Relaxed structures: Fm-3m AgCl(100) on F-43m BeTe(100)

2 cells of AgCl(100) on 2 of BeTe(100), with [010] along [001]; the film is strained by +2.6% and +2.6% in the plane and −2.3% along its normal. The learned potential PET-MAD placed the film on the substrate, for up to three pairs of terminations. DFT then relaxed up to 6 Å on each side of the interface, with the rest of the substrate held and the rest of the film rigid, and the same atoms of each slab alone.

The interface (16 Ag, 14 Be, 16 Cl and 14 Te atoms), relaxed in r2SCAN+rVV10:
60
Lattice="3.9915 3.9915 0 -3.9915 3.9915 0 0 0 51.84" pbc="T T F"
Te -1.991 3.789 6.675
Te 1.998 4.192 6.678
Be -1.915 5.987 6.921
Be 0.003 0.01 8.14
Be 0.004 3.984 8.143
Te 0.015 1.995 9.599
Te -0.015 5.99 9.589
Be -1.996 1.996 10.996
Be 1.996 1.996 10.996
Te -1.996 3.992 12.407
Te 1.996 3.992 12.407
Be 0 0 13.818
Be 0 3.991 13.818
Te 0 1.996 15.229
Te 0 5.987 15.229
Be -1.996 1.996 16.641
Be 1.996 1.996 16.641
Te -1.996 3.992 18.052
Te 1.996 3.992 18.052
Be 0 0 19.459
Be -0.001 3.991 19.459
Te -0.003 1.996 20.865
Te -0.002 5.987 20.866
Be 1.993 1.998 22.282
Be 1.993 5.984 22.283
Te -2.026 3.992 23.651
Te 2.021 3.991 23.664
Be -0.009 3.994 24.929
Ag -2.604 4.006 26.301
Ag 2.546 3.995 26.33
Cl -0.014 5.591 26.349
Cl -0.022 2.403 26.356
Cl -2.253 3.999 28.921
Cl 2.171 3.996 28.939
Ag -0.058 2.312 28.995
Ag -0.054 5.69 28.988
Cl 0.018 1.993 31.618
Ag -1.977 3.989 31.618
Ag 2.014 3.989 31.618
Cl 0.018 5.984 31.618
Ag 0.018 1.993 34.307
Cl -1.977 3.989 34.307
Cl 2.014 3.989 34.307
Ag 0.018 5.984 34.307
Cl 0.018 1.993 36.995
Ag -1.977 3.989 36.995
Ag 2.014 3.989 36.995
Cl 0.018 5.984 36.995
Ag 0.018 1.993 39.683
Cl -1.977 3.989 39.683
Cl 2.014 3.989 39.683
Ag 0.018 5.984 39.683
Cl 0.032 2.01 42.337
Cl 0.032 6.002 42.337
Ag -1.961 4.003 42.456
Ag 2.03 4.003 42.456
Ag 0.037 2.019 44.99
Ag 0.037 6.01 44.99
Cl -1.964 4.017 45.179
Cl 2.027 4.017 45.179

The strained slab of Fm-3m AgCl(100) alone (16 Ag and 16 Cl atoms), relaxed in r2SCAN+rVV10:
32
Lattice="3.9915 3.9915 0 -3.9915 3.9915 0 0 0 33.6" pbc="T T F"
Cl -0.456 1.96 7.316
Cl -0.458 5.947 7.312
Ag -2.696 3.95 7.676
Ag 1.312 3.956 7.658
Ag 0.243 1.954 9.958
Ag 0.245 5.953 9.955
Cl -1.747 3.955 10.13
Cl 2.236 3.952 10.127
Cl 0.222 1.954 12.758
Ag -1.773 3.95 12.758
Ag 2.218 3.95 12.758
Cl 0.222 5.946 12.758
Ag 0.222 1.954 15.447
Cl -1.773 3.95 15.447
Cl 2.218 3.95 15.447
Ag 0.222 5.946 15.447
Cl 0.222 1.954 18.135
Ag -1.773 3.95 18.135
Ag 2.218 3.95 18.135
Cl 0.222 5.946 18.135
Ag 0.222 1.954 20.823
Cl -1.773 3.95 20.823
Cl 2.218 3.95 20.823
Ag 0.222 5.946 20.823
Cl 0.236 1.972 23.477
Cl 0.236 5.963 23.477
Ag -1.757 3.965 23.596
Ag 2.234 3.965 23.596
Ag 0.241 1.98 26.13
Ag 0.241 5.972 26.13
Cl -1.76 3.979 26.319
Cl 2.231 3.979 26.319

The interface (16 Ag, 14 Be, 16 Cl and 14 Te atoms), relaxed in r2SCAN+rVV10:
60
Lattice="3.9915 3.9915 0 -3.9915 3.9915 0 0 0 56" pbc="T T F"
Te -1.99 3.984 7.262
Be -3.439 3.992 9.02
Be -0.546 3.994 9.026
Te 0 1.996 10.272
Te 0.002 5.991 10.274
Be 1.996 2.022 11.697
Be 1.996 5.963 11.697
Te -1.996 3.992 13.1
Te 1.996 3.992 13.1
Be 0 0 14.511
Be 0 3.991 14.511
Te 0 1.996 15.922
Te 0 5.987 15.922
Be -1.996 1.996 17.333
Be 1.996 1.996 17.333
Te -1.996 3.992 18.744
Te 1.996 3.992 18.744
Be 0 0 20.156
Be 0 3.991 20.156
Te 0.003 1.997 21.57
Te 0.003 5.988 21.552
Be -1.97 5.991 22.964
Be 1.977 5.991 22.963
Te -1.991 3.995 24.392
Te 2.002 3.996 24.392
Be 0.005 3.497 25.649
Be 0.006 0.507 25.651
Te 0.016 2.003 27.378
Ag -1.843 2.011 29.741
Ag 1.895 2.012 29.752
Cl 0.032 4.248 29.865
Cl 0.033 7.757 29.872
Cl -1.877 2.021 32.467
Cl 1.948 2.023 32.471
Ag 0.032 4.097 32.501
Ag 0.035 7.93 32.504
Ag -1.955 2.033 35.157
Cl -3.951 4.029 35.157
Cl 0.041 4.029 35.157
Ag -1.955 6.024 35.157
Cl -1.955 2.033 37.846
Ag -3.951 4.029 37.846
Ag 0.041 4.029 37.846
Cl -1.955 6.024 37.846
Ag -1.955 2.033 40.534
Cl -3.951 4.029 40.534
Cl 0.041 4.029 40.534
Ag -1.955 6.024 40.534
Cl -1.955 2.033 43.222
Ag -3.951 4.029 43.222
Ag 0.041 4.029 43.222
Cl -1.955 6.024 43.222
Cl 0.055 0.055 45.876
Cl 0.055 4.046 45.876
Ag -1.939 2.047 45.995
Ag -1.939 6.039 45.995
Ag 0.059 0.063 48.528
Ag 0.059 4.054 48.528
Cl -1.942 2.062 48.718
Cl 2.05 2.061 48.718
